Relaxed point defects in ZrAl8C7 (R-3m)

Each is one defect in a periodic cell, named by the atoms that it adds and removes. Nearby atoms may have rearranged, and its site needn't be the most stable one. Unless it was free, the lattice is the bulk crystal's, which may come from another functional.

One C vacancy (Al56C48Zr7, charge +2), loosely relaxed in r2SCAN:
111
Lattice="-6.6855 -5.7898 0 1.6714 -8.6847 0 -3.3427 -1.9299 19.2756" pbc="T T T"
Zr -3.356 -11.58 0.003
Zr -5.019 -8.684 0
Zr -1.673 -8.678 0.007
Zr 1.661 -8.69 0.008
Zr 0.009 -5.793 0.003
C -5.006 -10.616 1.349
C -1.671 -10.623 1.347
C -3.335 -7.713 1.346
C -5.004 -4.826 1.344
C -1.671 -4.819 1.347
C -0.002 -1.93 1.35
C 0.003 -7.719 1.356
Al -5.005 -12.549 2.313
Al -3.335 -9.654 2.311
Al -0.001 -9.655 2.313
Al -5.006 -6.76 2.31
Al -1.664 -6.751 2.313
Al -3.335 -3.864 2.309
Al 0.004 -3.86 2.311
C -5.01 -12.543 4.23
C -6.681 -9.648 4.229
C -3.34 -9.647 4.23
C 0.002 -9.65 4.23
C -5.011 -6.754 4.228
C -1.668 -6.753 4.231
C -3.34 -3.858 4.229
Al -5.011 -10.612 4.564
Al -1.67 -10.612 4.564
Al -6.683 -7.717 4.563
Al -3.341 -7.716 4.563
Al 0.002 -7.718 4.562
Al -5.012 -4.822 4.563
Al -1.669 -4.821 4.565
Al -5.016 -12.544 6.384
Al -6.687 -9.651 6.386
Al -3.344 -9.648 6.388
Al -0.001 -9.649 6.383
Al -5.016 -6.755 6.385
Al -1.673 -6.754 6.385
Al -3.344 -3.859 6.385
C -5.016 -10.614 6.731
C -1.673 -10.611 6.729
C -6.688 -7.719 6.724
C -3.347 -7.717 6.73
C -0.002 -7.718 6.724
C -5.017 -4.823 6.724
C -1.674 -4.823 6.722
Al -6.688 -13.503 8.631
Al -5.017 -10.589 8.64
Al -1.685 -10.622 8.638
Al -6.684 -7.716 8.632
Al -3.323 -7.72 8.639
Al -5.013 -4.82 8.631
Al -1.671 -4.819 8.63
C -6.683 -9.655 9.65
C -1.677 -6.754 9.648
C -3.341 -3.857 9.647
C -5.016 -12.562 9.665
C -3.342 -9.651 9.653
C -8.345 -6.749 9.659
C -5.028 -6.749 9.663
Al -6.692 -11.596 10.615
Al -3.344 -11.593 10.617
Al -5.017 -8.687 10.618
Al -1.667 -8.693 10.615
Al -6.689 -5.798 10.592
Al -3.352 -5.785 10.614
Al -1.663 -2.899 10.614
C -6.695 -11.618 12.544
C -3.341 -11.602 12.544
C -8.326 -8.673 12.542
C -5.02 -8.672 12.547
C -1.648 -8.691 12.541
C -3.367 -5.765 12.542
Al -5.015 -12.516 12.937
Al -6.673 -9.673 12.889
Al -3.345 -9.656 12.887
Al -8.387 -6.779 12.936
Al -4.987 -6.769 12.94
Al -1.697 -6.762 12.888
Al -3.332 -3.843 12.888
Al -6.716 -11.587 14.717
Al -3.327 -11.579 14.718
Al -8.344 -8.711 14.72
Al -5.017 -8.704 14.717
Al -1.688 -8.68 14.718
Al -3.335 -5.77 14.721
C -5.019 -12.552 15.007
C -6.679 -9.663 15.033
C -3.346 -9.654 15.03
C -8.355 -6.758 15.009
C -5.023 -6.75 15.009
C -1.688 -6.761 15.036
C -3.339 -3.853 15.037
Al -6.692 -5.794 15.109
Al -8.364 -12.547 16.968
Al -5.024 -12.494 16.98
Al -6.688 -9.651 16.966
Al -3.351 -9.648 16.966
Al -8.402 -6.781 16.979
Al -4.979 -6.776 16.981
Al -3.35 -3.855 16.968
C -6.688 -5.79 17.779
C -8.361 -14.485 17.873
C -6.691 -11.58 17.876
C -3.355 -11.578 17.872
C -8.364 -8.689 17.876
C -5.014 -8.684 17.874
C -3.345 -5.795 17.877
Zr -6.685 -7.722 19.273
Zr -5.011 -4.817 19.272

One Zr vacancy (Al56C49Zr6, charge -2), relaxed in r2SCAN:
111
Lattice="-6.6855 -5.7898 0 1.6714 -8.6847 0 -3.3427 -1.9299 19.2756" pbc="T T T"
Zr 0.019 -5.868 0.013
Zr -3.419 -5.767 0.013
Zr -1.617 -2.858 0.012
C -4.99 -10.656 1.371
C -1.64 -10.578 1.381
C -3.389 -7.708 1.383
C -0.095 -7.665 1.443
C -4.925 -4.779 1.448
C -1.667 -4.825 1.394
C -0.003 -2.033 1.443
Al -5.001 -12.664 2.213
Al -3.335 -9.647 2.248
Al 0.099 -9.592 2.213
Al -5.112 -6.708 2.215
Al -1.725 -6.747 2.284
Al 0.016 -3.912 2.28
Al -3.303 -3.828 2.285
C -5.019 -12.559 4.193
C -6.684 -9.675 4.23
C -3.348 -9.654 4.2
C 0.003 -9.647 4.192
C -5.031 -6.755 4.194
C -1.699 -6.754 4.232
C -3.332 -3.848 4.232
Al -5.012 -10.635 4.5
Al -1.666 -10.6 4.501
Al -6.693 -7.734 4.484
Al -3.369 -7.719 4.499
Al -0.017 -7.714 4.482
Al -5.01 -4.822 4.484
Al -1.676 -4.829 4.538
Al -5.027 -12.561 6.338
Al -3.355 -9.655 6.348
Al -0.004 -9.65 6.341
Al -5.036 -6.756 6.339
Al -6.689 -9.661 6.354
Al -1.693 -6.766 6.351
Al -3.356 -3.856 6.354
C -5.018 -10.628 6.712
C -1.679 -10.607 6.712
C -6.699 -7.727 6.712
C -3.368 -7.725 6.713
C -0.016 -7.722 6.712
C -5.024 -4.827 6.712
C -1.684 -4.829 6.721
Al -6.686 -13.506 8.629
Al -5.009 -10.614 8.63
Al -1.668 -10.604 8.63
Al -6.685 -7.716 8.629
Al -3.348 -7.713 8.63
Al -5.018 -4.82 8.629
Al -1.673 -4.819 8.635
C -5.013 -12.547 9.635
C -3.34 -9.65 9.634
C -6.681 -9.649 9.634
C -5.015 -6.754 9.634
C -1.674 -6.755 9.634
C -3.342 -3.857 9.633
C -1.67 -0.965 9.634
Al -6.682 -11.586 10.633
Al -3.337 -11.585 10.638
Al -5.007 -8.691 10.638
Al -1.67 -8.689 10.638
Al -6.687 -5.801 10.638
Al -3.346 -5.791 10.637
Al -1.669 -2.899 10.639
C -6.671 -11.576 12.547
C -3.33 -11.578 12.556
C -8.339 -8.683 12.556
C -4.987 -8.679 12.555
C -1.656 -8.677 12.555
C -6.676 -5.797 12.556
C -3.337 -5.777 12.556
Al -4.999 -12.548 12.914
Al -6.662 -9.638 12.917
Al -3.319 -9.648 12.929
Al -8.351 -6.754 12.927
Al -5 -6.749 12.92
Al -1.665 -6.744 12.914
Al -3.328 -3.844 12.93
Al -6.679 -11.576 14.731
Al -3.345 -11.582 14.784
Al -8.338 -8.69 14.786
Al -4.985 -8.685 14.769
Al -1.662 -8.67 14.784
Al -6.689 -5.804 14.767
Al -3.343 -5.769 14.769
C -5.023 -12.556 15.036
C -6.656 -9.65 15.037
C -1.671 -6.729 15.039
C -3.324 -9.649 15.074
C -8.358 -6.757 15.077
C -5.007 -6.75 15.069
C -3.336 -3.845 15.076
Al -5.052 -12.576 16.983
Al -8.371 -12.492 16.988
Al -6.631 -9.658 16.984
Al -5.02 -6.757 17.02
Al -3.243 -9.697 17.054
Al -8.454 -6.812 17.056
Al -3.355 -3.741 17.055
C -8.352 -14.371 17.825
C -3.431 -11.625 17.821
C -8.261 -8.739 17.826
C -6.688 -11.58 17.875
C -4.967 -8.696 17.886
C -6.715 -5.826 17.887
C -3.365 -5.749 17.898
Zr -6.738 -13.546 19.256
Zr -4.936 -10.638 19.256
Zr -8.374 -10.536 19.256

One Al vacancy (Al55C49Zr7, charge -1), loosely relaxed in r2SCAN:
111
Lattice="-6.6855 -5.7898 0 1.6714 -8.6847 0 -3.3427 -1.9299 19.2756" pbc="T T T"
Zr -3.29 -11.596 0.118
Zr -3.326 -5.734 0.13
Zr -1.715 -2.918 0.141
C -1.655 -10.48 1.288
C -5.119 -4.883 1.309
C -1.536 -4.885 1.304
C -4.976 -10.604 1.392
C -3.344 -7.685 1.382
C 0.019 -7.717 1.374
C 0 -1.95 1.4
Al -4.983 -12.57 2.277
Al -3.308 -9.635 2.279
Al -0.008 -9.643 2.277
Al -5.032 -6.722 2.284
Al -1.631 -6.736 2.277
Al 0.014 -3.89 2.283
C -5.009 -12.554 4.221
C -6.68 -9.661 4.221
C -3.338 -9.648 4.216
C -0.005 -9.649 4.217
C -5.021 -6.757 4.224
C -1.666 -6.757 4.215
C -3.342 -3.864 4.371
Al -5.009 -10.622 4.526
Al -1.67 -10.644 4.467
Al -6.695 -7.726 4.525
Al -3.346 -7.714 4.527
Al 0 -7.723 4.537
Al -4.997 -4.819 4.515
Al -1.694 -4.812 4.456
Al -6.699 -9.665 6.348
Al -5.024 -12.555 6.37
Al -3.343 -9.656 6.35
Al -0.017 -9.66 6.351
Al -5.033 -6.766 6.367
Al -1.681 -6.753 6.352
Al -3.368 -3.876 6.457
C -5.019 -10.619 6.712
C -1.682 -10.613 6.735
C -6.703 -7.732 6.712
C -3.352 -7.723 6.711
C -0.016 -7.724 6.716
C -5.041 -4.844 6.748
C -1.677 -4.834 6.733
Al -6.696 -13.508 8.632
Al -5.02 -10.61 8.631
Al -6.693 -7.724 8.63
Al -3.348 -7.721 8.63
Al -1.677 -10.612 8.653
Al -5.033 -4.831 8.658
Al -1.675 -4.824 8.653
C -5.025 -12.547 9.639
C -6.691 -9.654 9.637
C -3.349 -9.651 9.635
C -5.021 -6.763 9.638
C -1.678 -6.762 9.636
C -3.35 -3.865 9.643
C -1.674 -0.968 9.637
Al -6.685 -11.589 10.637
Al -3.352 -11.585 10.637
Al -5.019 -8.69 10.633
Al -1.676 -8.69 10.634
Al -6.697 -5.803 10.638
Al -3.345 -5.803 10.638
Al -1.675 -2.903 10.639
C -5.008 -8.682 12.548
C -1.661 -8.685 12.549
C -6.677 -11.578 12.553
C -3.337 -11.58 12.551
C -8.351 -8.685 12.553
C -6.678 -5.79 12.554
C -3.334 -5.791 12.552
Al -5.008 -12.541 12.905
Al -6.679 -9.645 12.906
Al -3.336 -9.646 12.899
Al -8.349 -6.754 12.907
Al -5.005 -6.75 12.909
Al -1.662 -6.752 12.907
Al -3.337 -3.859 12.906
Al -6.679 -11.577 14.741
Al -3.339 -11.584 14.735
Al -8.356 -8.685 14.741
Al -5.013 -8.679 14.736
Al -1.663 -8.687 14.736
Al -6.68 -5.791 14.735
Al -3.337 -5.793 14.743
C -6.683 -9.645 15.049
C -3.34 -9.649 15.03
C -1.664 -6.755 15.046
C -3.341 -3.861 15.046
C -5.012 -12.545 15.059
C -8.35 -6.753 15.056
C -5.011 -6.749 15.056
Al -5.019 -12.552 17.005
Al -8.332 -12.541 16.987
Al -6.685 -9.617 16.99
Al -3.352 -9.647 16.959
Al -8.335 -6.749 17.001
Al -5.014 -6.732 17.003
Al -3.361 -3.877 16.985
C -8.345 -14.486 17.87
C -6.684 -11.567 17.885
C -3.347 -11.578 17.865
C -8.36 -8.688 17.892
C -5 -8.662 17.868
C -6.678 -5.789 17.928
C -3.323 -5.789 17.876
Zr -1.684 -10.616 19.229
Zr -3.323 -7.718 19.244
Zr -8.356 -10.607 19.264
Zr -5.013 -10.597 19.251

One Al vacancy (Al55C49Zr7, charge -2, atomic moments summing to 0.5 μB), loosely relaxed in r2SCAN:
111
Lattice="-6.6855 -5.7898 0 1.6714 -8.6847 0 -3.3427 -1.9299 19.2756" pbc="T T T"
Zr -3.289 -11.605 0.136
Zr -3.343 -5.738 0.152
Zr -1.718 -2.914 0.152
C -1.654 -10.473 1.295
C -5.137 -4.888 1.303
C -1.536 -4.901 1.298
C -4.977 -10.611 1.393
C -3.354 -7.688 1.391
C 0.01 -7.722 1.379
C -0.008 -1.959 1.404
Al -5.004 -12.575 2.277
Al -3.315 -9.632 2.278
Al -0.004 -9.638 2.277
Al -5.048 -6.731 2.28
Al -1.633 -6.748 2.28
Al 0.016 -3.896 2.277
C -5.009 -12.548 4.222
C -6.678 -9.656 4.219
C -3.334 -9.644 4.218
C 0 -9.646 4.22
C -5.016 -6.753 4.223
C -1.665 -6.752 4.22
C -3.338 -3.857 4.363
Al -5.005 -10.617 4.522
Al -1.667 -10.628 4.488
Al -6.688 -7.722 4.52
Al -3.341 -7.71 4.523
Al 0.004 -7.717 4.534
Al -4.998 -4.815 4.506
Al -1.684 -4.812 4.473
Al -6.691 -9.658 6.347
Al -5.012 -12.548 6.36
Al -0.009 -9.653 6.354
Al -3.337 -9.647 6.353
Al -5.023 -6.754 6.356
Al -1.673 -6.744 6.353
Al -3.349 -3.861 6.46
C -5.012 -10.613 6.714
C -1.676 -10.606 6.745
C -6.693 -7.723 6.714
C -3.346 -7.714 6.714
C -0.005 -7.717 6.717
C -5.025 -4.83 6.746
C -1.67 -4.824 6.743
Al -6.687 -13.504 8.631
Al -5.011 -10.606 8.629
Al -6.688 -7.718 8.628
Al -3.343 -7.714 8.629
Al -1.672 -10.603 8.654
Al -5.023 -4.827 8.654
Al -1.664 -4.822 8.653
C -5.017 -12.546 9.639
C -6.682 -9.651 9.638
C -3.344 -9.647 9.638
C -5.018 -6.759 9.637
C -1.671 -6.757 9.638
C -3.344 -3.862 9.645
C -1.671 -0.965 9.638
Al -6.678 -11.59 10.637
Al -3.347 -11.586 10.638
Al -5.016 -8.689 10.636
Al -1.672 -8.684 10.638
Al -6.695 -5.803 10.637
Al -3.343 -5.802 10.637
Al -1.67 -2.902 10.638
C -6.68 -11.582 12.549
C -3.342 -11.585 12.55
C -8.354 -8.689 12.549
C -5.011 -8.686 12.549
C -1.666 -8.689 12.55
C -6.683 -5.795 12.55
C -3.338 -5.796 12.548
Al -5.013 -12.548 12.909
Al -6.683 -9.65 12.911
Al -3.34 -9.651 12.912
Al -8.354 -6.76 12.91
Al -5.01 -6.756 12.909
Al -1.666 -6.756 12.912
Al -3.341 -3.864 12.909
Al -6.683 -11.58 14.745
Al -3.347 -11.586 14.742
Al -8.36 -8.69 14.745
Al -5.016 -8.683 14.744
Al -1.666 -8.691 14.744
Al -6.684 -5.794 14.735
Al -3.34 -5.797 14.746
C -3.344 -9.651 15.03
C -6.687 -9.649 15.043
C -1.668 -6.759 15.041
C -3.346 -3.864 15.038
C -5.018 -12.55 15.053
C -8.352 -6.759 15.051
C -5.015 -6.752 15.05
Al -8.332 -12.55 16.985
Al -5.024 -12.558 17.005
Al -6.686 -9.616 16.988
Al -3.353 -9.646 16.962
Al -8.335 -6.755 17.001
Al -5.02 -6.736 17.003
Al -3.378 -3.881 16.981
C -8.344 -14.49 17.86
C -6.693 -11.57 17.879
C -3.361 -11.582 17.858
C -8.371 -8.703 17.878
C -5.006 -8.666 17.857
C -6.682 -5.797 17.927
C -3.327 -5.792 17.87
Zr -8.359 -10.61 19.245
Zr -5.014 -10.6 19.244
Zr -1.687 -10.613 19.218
Zr -3.328 -7.725 19.236

One interstitial C atom (Al56C50Zr7, charge +2), loosely relaxed in r2SCAN:
113
Lattice="-6.6855 -5.7898 0 1.6714 -8.6847 0 -3.3427 -1.9299 19.2756" pbc="T T T"
Zr -3.338 -11.585 -0.002
Zr -3.33 -5.802 0.002
Zr -1.666 -2.906 -0.001
C -5.011 -10.622 1.44
C -1.665 -10.616 1.423
C -3.342 -7.711 1.406
C 0.007 -7.727 1.411
C -5.008 -4.828 1.401
C -1.662 -4.82 1.41
C -0.005 -1.935 1.405
Al -3.331 -9.629 2.247
Al -5.01 -12.588 2.296
Al 0.007 -9.66 2.31
Al -5.046 -6.753 2.29
Al -1.645 -6.748 2.29
Al -3.331 -3.887 2.299
Al 0.003 -3.854 2.304
C -3.338 -9.6 4.183
C -5.054 -6.747 4.223
C -1.656 -6.74 4.224
C -5.017 -12.563 4.251
Al -4.983 -10.632 4.34
C -6.638 -9.659 4.26
C -0.03 -9.682 4.272
C -3.319 -3.878 4.251
Al -1.702 -10.635 4.405
Al -3.354 -7.618 4.408
Al -0.028 -7.745 4.543
Al -5.004 -4.837 4.533
Al -1.615 -4.827 4.545
Al -6.698 -7.731 4.572
Al -3.355 -9.431 6.148
Al -5.035 -12.652 6.326
Al -3.29 -3.967 6.336
Al -6.59 -9.684 6.383
Al -0.055 -9.696 6.39
Al -5.044 -6.773 6.386
Al -1.681 -6.756 6.384
C -6.717 -7.758 6.74
C -0.034 -7.767 6.736
C -4.994 -4.845 6.709
C -1.585 -4.832 6.738
C -4.721 -10.693 6.823
C -1.974 -10.7 6.792
C -3.368 -7.653 6.752
C -3.346 -11.158 7.343
Al -5.009 -4.669 8.646
Al -6.706 -13.524 8.685
Al -6.681 -7.719 8.685
Al -3.364 -7.699 8.693
Al -1.635 -4.821 8.683
Al -4.912 -10.653 8.809
Al -1.774 -10.653 8.793
C -6.663 -9.656 9.646
C -0.024 -9.665 9.631
C -1.67 -6.751 9.644
C -5.023 -6.746 9.643
C -5.027 -12.552 9.679
C -3.347 -9.603 9.748
C -3.33 -3.864 9.672
Al -6.663 -5.792 10.648
Al -6.697 -11.597 10.671
Al -3.342 -11.616 10.737
Al -5.013 -8.663 10.684
Al -1.687 -8.67 10.681
Al -3.362 -5.789 10.651
Al -1.659 -2.901 10.665
C -6.686 -11.582 12.578
C -3.341 -11.586 12.614
C -8.354 -8.687 12.574
C -5.017 -8.685 12.589
C -1.667 -8.684 12.586
C -6.684 -5.792 12.565
C -3.344 -5.793 12.567
Al -5.021 -12.55 12.919
Al -6.684 -9.651 12.91
Al -3.343 -9.644 12.91
Al -8.353 -6.753 12.902
Al -5.014 -6.752 12.909
Al -1.673 -6.752 12.91
Al -3.334 -3.865 12.92
Al -6.691 -11.583 14.726
Al -3.347 -11.585 14.731
Al -8.359 -8.688 14.726
Al -5.019 -8.688 14.722
Al -1.673 -8.689 14.721
Al -6.691 -5.797 14.726
Al -3.348 -5.797 14.728
C -5.022 -12.55 15.064
C -6.69 -9.652 15.064
C -3.346 -9.651 15.063
C -8.361 -6.758 15.063
C -5.02 -6.756 15.063
C -1.677 -6.756 15.062
C -3.344 -3.864 15.063
Al -8.36 -12.545 16.969
Al -5.025 -12.55 16.97
Al -6.693 -9.649 16.969
Al -3.349 -9.646 16.966
Al -8.364 -6.753 16.969
Al -5.025 -6.752 16.97
Al -3.351 -3.862 16.968
C -8.364 -14.475 17.942
C -6.691 -11.583 17.939
C -3.353 -11.586 17.935
C -8.365 -8.69 17.943
C -5.017 -8.688 17.933
C -6.695 -5.794 17.94
C -3.346 -5.796 17.936
Zr -8.358 -10.62 19.265
Zr -5.007 -10.606 19.26
Zr -3.345 -7.718 19.272
Zr -3.349 -1.938 19.262

One interstitial C atom (Al56C50Zr7, charge +4), loosely relaxed in r2SCAN:
113
Lattice="-6.6855 -5.7898 0 1.6714 -8.6847 0 -3.3427 -1.9299 19.2756" pbc="T T T"
Zr -3.409 -11.627 0.005
Zr -5.052 -8.707 0.003
C -1.71 -10.666 1.343
C -3.41 -7.733 1.34
C -1.724 -4.807 1.33
C -0.003 -1.982 1.346
C -5.054 -10.656 1.389
C -5.076 -4.842 1.382
C -0.17 -7.813 1.776
Al 0.006 -9.899 2.114
Al -1.88 -6.631 2.112
Al -3.349 -9.666 2.313
Al -5.029 -6.757 2.292
Al -3.361 -3.869 2.279
Al -0.01 -3.877 2.284
Al -4.974 -12.524 2.386
C -0.629 -8.076 3.198
C -0.155 -9.329 3.949
C -1.469 -7.027 3.955
C -6.681 -9.597 4.221
C -3.324 -9.64 4.247
C -4.959 -6.717 4.234
C -3.245 -3.854 4.222
C -4.916 -12.481 4.321
Al -1.593 -4.862 4.55
Al -4.988 -10.563 4.596
Al -1.662 -10.577 4.608
Al -3.302 -7.745 4.61
Al -6.67 -7.638 4.558
Al -4.947 -4.781 4.596
Al 0.213 -7.599 4.919
Al -6.662 -9.612 6.375
Al -3.318 -9.633 6.413
Al -4.98 -6.716 6.391
Al -3.272 -3.856 6.386
Al -4.861 -12.446 6.53
C -1.64 -10.599 6.719
C -6.685 -7.666 6.677
C -3.308 -7.7 6.72
C -4.931 -4.804 6.749
C -1.615 -4.841 6.684
C -4.992 -10.54 6.754
Al 0.003 -9.618 6.77
C 0.081 -7.669 6.826
Al -1.642 -6.757 6.766
Al -6.622 -7.718 8.648
Al -1.635 -4.759 8.648
Al -4.997 -10.558 8.669
Al -1.707 -10.638 8.666
Al -3.371 -7.734 8.666
Al -4.949 -4.818 8.666
Al -6.602 -13.459 8.76
C -4.973 -12.524 9.628
C -6.669 -9.622 9.608
C -3.331 -9.639 9.621
C -4.991 -6.758 9.612
C -8.331 -6.747 9.555
C -1.646 -6.733 9.56
C -3.312 -3.846 9.61
Al -3.349 -11.585 10.64
Al -6.668 -11.545 10.636
Al -5.004 -8.678 10.649
Al -1.673 -8.695 10.613
Al -6.639 -5.805 10.634
Al -3.305 -5.788 10.621
Al -1.656 -2.882 10.625
C -6.689 -11.58 12.536
C -3.344 -11.587 12.542
C -8.359 -8.684 12.53
C -5.016 -8.693 12.546
C -1.673 -8.689 12.519
C -6.684 -5.798 12.534
C -3.339 -5.797 12.526
Al -5.02 -12.553 12.87
Al -6.695 -9.65 12.875
Al -3.344 -9.66 12.871
Al -8.363 -6.757 12.868
Al -5.013 -6.763 12.875
Al -1.673 -6.764 12.865
Al -3.345 -3.868 12.864
Al -6.698 -11.587 14.683
Al -3.355 -11.59 14.684
Al -8.374 -8.689 14.681
Al -5.023 -8.7 14.682
Al -1.688 -8.694 14.683
Al -6.697 -5.8 14.684
Al -3.35 -5.801 14.684
C -5.03 -12.554 15.015
C -6.704 -9.657 15.025
C -3.357 -9.663 15.024
C -8.376 -6.761 15.014
C -5.026 -6.768 15.005
C -1.683 -6.768 15.027
C -3.357 -3.875 15.02
Al -8.393 -12.567 16.941
Al -5.072 -12.566 16.919
Al -6.732 -9.68 16.929
Al -3.386 -9.667 16.941
Al -8.413 -6.758 16.919
Al -5.055 -6.796 16.903
Al -3.38 -3.878 16.925
C -8.419 -14.509 17.929
C -6.716 -11.599 17.91
C -3.383 -11.583 17.905
C -8.417 -8.7 17.902
C -5.049 -8.71 17.902
C -6.73 -5.816 17.864
C -3.384 -5.84 17.889
Zr -5.1 -10.679 19.199
Zr -6.746 -7.722 19.171
Zr -3.392 -7.687 19.213
Zr -5.07 -4.882 19.157
Zr -3.335 -1.99 19.222

One interstitial Zr atom (Al56C49Zr8, charge +4), loosely relaxed in r2SCAN:
113
Lattice="-6.6855 -5.7898 0 1.6714 -8.6847 0 -3.3427 -1.9299 19.2756" pbc="T T T"
C -3.334 -7.695 1.305
C 0.02 -7.684 1.35
C -1.693 -4.837 1.324
C 0.021 -1.915 1.319
C -5.022 -4.861 1.352
C -5.073 -10.608 1.493
C -1.635 -10.596 1.48
Al -3.386 -9.562 2.099
Al -4.991 -12.623 2.238
Al 0.203 -9.525 2.199
Al -3.362 -3.987 2.175
Al -0.163 -3.788 2.23
Al -4.982 -6.821 2.257
Al -1.69 -6.753 2.312
Al -1.528 -10.554 3.634
Al -5.155 -10.564 3.872
C -3.331 -9.716 4.012
C 0.043 -9.605 4.146
C -3.419 -3.794 4.114
C -4.973 -12.518 4.24
C -4.977 -6.87 4.218
C -0.101 -3.855 4.184
C -1.715 -6.754 4.266
Al -4.992 -4.98 4.401
Al -6.697 -7.73 4.543
Al -0.017 -7.693 4.539
Al -1.785 -4.788 4.636
Al -3.327 -7.854 4.659
Zr -3.164 -11.27 5.489
Al -6.572 -9.692 6.311
Al -0.115 -9.746 6.283
Al -1.68 -6.768 6.393
Al -5.053 -6.745 6.376
Al -5.167 -12.627 6.49
C -0.081 -7.819 6.738
C -6.726 -7.742 6.678
C -5.014 -4.761 6.729
C -3.376 -7.656 6.819
C -1.567 -4.853 6.781
C -4.92 -10.656 6.866
C -1.736 -10.647 6.981
Al -3.217 -3.962 7.084
Al -3.369 -9.491 7.353
Al -6.7 -7.715 8.608
Al -6.714 -13.582 8.671
Al -3.349 -7.426 8.738
Al -5.143 -4.869 8.695
Al -1.478 -4.891 8.721
Al -5.143 -10.706 8.783
Al -1.538 -10.601 8.882
C -3.336 -9.611 9.555
C -5.045 -6.714 9.647
C -3.314 -3.899 9.55
C -5.052 -12.579 9.671
C -6.662 -9.655 9.682
C -8.31 -6.761 9.697
C -1.642 -6.742 9.681
Al -3.361 -11.611 10.646
Al -5.009 -8.667 10.638
Al -6.69 -11.662 10.732
Al -1.689 -8.635 10.683
Al -6.704 -5.827 10.696
Al -3.335 -5.699 10.694
Al -1.567 -2.922 10.694
C -3.336 -11.577 12.534
C -5.003 -8.681 12.54
C -6.679 -11.589 12.6
C -8.342 -8.69 12.571
C -1.672 -8.68 12.566
C -6.68 -5.793 12.581
C -3.339 -5.775 12.572
Al -5.002 -12.549 12.912
Al -6.667 -9.653 12.906
Al -3.341 -9.646 12.894
Al -8.357 -6.753 12.9
Al -5.007 -6.752 12.897
Al -1.676 -6.749 12.921
Al -3.336 -3.844 12.913
Al -6.685 -11.586 14.711
Al -3.345 -11.576 14.718
Al -8.349 -8.687 14.709
Al -5.011 -8.682 14.706
Al -1.673 -8.686 14.707
Al -6.684 -5.795 14.701
Al -3.348 -5.785 14.711
C -5.01 -12.546 15.033
C -6.679 -9.651 15.033
C -3.344 -9.648 15.026
C -8.359 -6.754 15.027
C -5.014 -6.756 15.036
C -1.678 -6.753 15.039
C -3.345 -3.852 15.021
Al -8.37 -12.543 16.94
Al -5.023 -12.535 16.932
Al -6.687 -9.652 16.932
Al -3.35 -9.633 16.93
Al -5.014 -6.751 16.936
Al -8.355 -6.741 16.922
Al -3.355 -3.854 16.916
C -8.352 -14.456 17.894
C -6.69 -11.591 17.912
C -3.351 -11.575 17.885
C -8.367 -8.689 17.874
C -5.01 -8.687 17.898
C -6.701 -5.771 17.902
C -3.351 -5.784 17.896
Zr -6.688 -13.521 19.195
Zr -8.382 -10.603 19.19
Zr -4.997 -10.588 19.22
Zr -9.998 -7.708 19.17
Zr -6.676 -7.739 19.211
Zr -5.017 -4.806 19.194
Zr -3.349 -7.715 19.257
